Relaxed crystal structures

Hf2FeNi (Fm-3m), relaxed in r2SCAN:
{"group": "Fm-3m", "cell": {"a": 6.332}, "sites": [["Hf", "8c", 0.25, 0.25, 0.25], ["Ni", "4a", 0, 0, 0], ["Fe", "4b", 0.5, 0.5, 0.5]]}

Hf2FeNi (Fm-3m), no spin, relaxed in r2SCAN:
{"group": "Fm-3m", "cell": {"a": 6.283}, "sites": [["Hf", "8c", 0.25, 0.25, 0.25], ["Ni", "4a", 0, 0, 0], ["Fe", "4b", 0.5, 0.5, 0.5]]}

Ti2WNi (Fm-3m), relaxed in r2SCAN:
{"group": "Fm-3m", "cell": {"a": 6.146}, "sites": [["Ti", "8c", 0.25, 0.25, 0.25], ["Ni", "4a", 0, 0, 0], ["W", "4b", 0.5, 0.5, 0.5]]}

Ti2NiIr (Fm-3m), relaxed in r2SCAN:
{"group": "Fm-3m", "cell": {"a": 6.099}, "sites": [["Ti", "8c", 0.25, 0.25, 0.25], ["Ni", "4a", 0, 0, 0], ["Ir", "4b", 0.5, 0.5, 0.5]]}

Ti2NiPt (Fm-3m), relaxed in r2SCAN:
{"group": "Fm-3m", "cell": {"a": 6.164}, "sites": [["Ti", "8c", 0.25, 0.25, 0.25], ["Ni", "4a", 0, 0, 0], ["Pt", "4b", 0.5, 0.5, 0.5]]}

HfTiNi2 (Fm-3m), relaxed in r2SCAN:
{"group": "Fm-3m", "cell": {"a": 6.159}, "sites": [["Ni", "8c", 0.25, 0.25, 0.25], ["Hf", "4a", 0, 0, 0], ["Ti", "4b", 0.5, 0.5, 0.5]]}

Ni2TaSn (Fm-3m), relaxed in r2SCAN:
{"group": "Fm-3m", "cell": {"a": 6.136}, "sites": [["Ni", "8c", 0.25, 0.25, 0.25], ["Ta", "4a", 0, 0, 0], ["Sn", "4b", 0.5, 0.5, 0.5]]}

Hf2CoNi (Fm-3m), relaxed in r2SCAN:
{"group": "Fm-3m", "cell": {"a": 6.328}, "sites": [["Hf", "8c", 0.25, 0.25, 0.25], ["Ni", "4a", 0, 0, 0], ["Co", "4b", 0.5, 0.5, 0.5]]}
